Relaxed structures: BaSr3Sb2O

In BaSr3Sb2O, a fraction x of the Sr atoms was replaced by Ca. Every composition used one cell of 7 atoms with 3 of these sites, and the atoms and the lattice relaxed.

BaSr3Sb2O (I4mm), relaxed in PBEsol (our DFT code):
{"group": "I4mm", "cell": {"a": 4.96, "c": 17.608}, "sites": [["Ba", "2a", 0, 0, 0.9995], ["O", "2a", 0, 0, 0.8064], ["Sb", "2a", 0, 0, 0.19], ["Sb", "2a", 0, 0, 0.4587], ["Sr", "2a", 0, 0, 0.6624], ["Sr", "4b", 0, 0.5, 0.3218]]}

BaSr3Sb2O (I4mm), relaxed in LDA (VASP):
{"group": "I4mm", "cell": {"a": 4.919, "c": 17.387}, "sites": [["Ba", "2a", 0, 0, 0.9984], ["O", "2a", 0, 0, 0.8071], ["Sb", "2a", 0, 0, 0.1898], ["Sb", "2a", 0, 0, 0.4592], ["Sr", "2a", 0, 0, 0.662], ["Sr", "4b", 0, 0.5, 0.322]]}

BaSr3Sb2O (I4mm), relaxed in rSCAN (VASP):
{"group": "I4mm", "cell": {"a": 5.026, "c": 17.831}, "sites": [["Ba", "2a", 0, 0, 0.9991], ["O", "2a", 0, 0, 0.807], ["Sb", "2a", 0, 0, 0.19], ["Sb", "2a", 0, 0, 0.4583], ["Sr", "2a", 0, 0, 0.6628], ["Sr", "4b", 0, 0.5, 0.3217]]}

BaSr2CaSb2O (I4mm), relaxed in r2SCAN (our DFT code):
{"group": "I4mm", "cell": {"a": 4.977, "c": 17.715}, "sites": [["Ba", "2a", 0, 0, 0.0036], ["Ca", "2a", 0, 0, 0.668], ["O", "2a", 0, 0, 0.7981], ["Sb", "2a", 0, 0, 0.1905], ["Sb", "2a", 0, 0, 0.4596], ["Sr", "4b", 0, 0.5, 0.3204]]}

BaSr2CaSb2O (I4mm), relaxed in LDA (VASP):
{"group": "I4mm", "cell": {"a": 4.877, "c": 17.233}, "sites": [["Ba", "2a", 0, 0, 0.0026], ["Ca", "2a", 0, 0, 0.6663], ["O", "2a", 0, 0, 0.7981], ["Sb", "2a", 0, 0, 0.1903], ["Sb", "2a", 0, 0, 0.4614], ["Sr", "4b", 0, 0.5, 0.3209]]}

BaSr2CaSb2O (I4mm), relaxed in rSCAN (VASP):
{"group": "I4mm", "cell": {"a": 4.982, "c": 17.726}, "sites": [["Ba", "2a", 0, 0, 0.0034], ["Ca", "2a", 0, 0, 0.668], ["O", "2a", 0, 0, 0.7983], ["Sb", "2a", 0, 0, 0.1904], ["Sb", "2a", 0, 0, 0.4595], ["Sr", "4b", 0, 0.5, 0.3205]]}

BaSrCa2Sb2O (Imm2), relaxed in PBEsol (our DFT code):
{"group": "Imm2", "cell": {"a": 4.789, "b": 4.871, "c": 17.321}, "sites": [["Ba", "2a", 0, 0, 0.9991], ["Ca", "2a", 0, 0, 0.3316], ["Ca", "2b", 0, 0.5, 0.6822], ["O", "2a", 0, 0, 0.1985], ["Sb", "2a", 0, 0, 0.5423], ["Sb", "2a", 0, 0, 0.8087], ["Sr", "2b", 0, 0.5, 0.177]]}

BaSrCa2Sb2O (Imm2), relaxed in r2SCAN (our DFT code):
{"group": "Imm2", "cell": {"a": 4.847, "b": 4.921, "c": 17.587}, "sites": [["Ba", "2b", 0, 0.5, 0.9988], ["Ca", "2a", 0, 0, 0.6824], ["Ca", "2b", 0, 0.5, 0.3303], ["O", "2b", 0, 0.5, 0.1985], ["Sb", "2b", 0, 0.5, 0.5436], ["Sb", "2b", 0, 0.5, 0.8086], ["Sr", "2a", 0, 0, 0.1772]]}

BaCa3Sb2O (I4mm), relaxed in PBEsol (our DFT code):
{"group": "I4mm", "cell": {"a": 4.733, "c": 17.191}, "sites": [["Ba", "2a", 0, 0, 0.9985], ["Ca", "2a", 0, 0, 0.6705], ["Ca", "4b", 0, 0.5, 0.3206], ["O", "2a", 0, 0, 0.8057], ["Sb", "2a", 0, 0, 0.1923], ["Sb", "2a", 0, 0, 0.4524]]}

BaCa3Sb2O (I4mm), relaxed in r2SCAN (our DFT code):
{"group": "I4mm", "cell": {"a": 4.781, "c": 17.496}, "sites": [["Ba", "2a", 0, 0, 0.999], ["Ca", "2a", 0, 0, 0.6723], ["Ca", "4b", 0, 0.5, 0.3204], ["O", "2a", 0, 0, 0.8054], ["Sb", "2a", 0, 0, 0.1925], ["Sb", "2a", 0, 0, 0.4506]]}

BaCa3Sb2O (I4mm), relaxed in LDA (VASP):
{"group": "I4mm", "cell": {"a": 4.689, "c": 16.947}, "sites": [["Ba", "2a", 0, 0, 0.9977], ["Ca", "2a", 0, 0, 0.67], ["Ca", "4b", 0, 0.5, 0.3207], ["O", "2a", 0, 0, 0.8064], ["Sb", "2a", 0, 0, 0.1923], ["Sb", "2a", 0, 0, 0.4529]]}

BaCa3Sb2O (I4mm), relaxed in rSCAN (VASP):
{"group": "I4mm", "cell": {"a": 4.786, "c": 17.48}, "sites": [["Ba", "2a", 0, 0, 0.9986], ["Ca", "2a", 0, 0, 0.6719], ["Ca", "4b", 0, 0.5, 0.3205], ["O", "2a", 0, 0, 0.8058], ["Sb", "2a", 0, 0, 0.1923], ["Sb", "2a", 0, 0, 0.451]]}
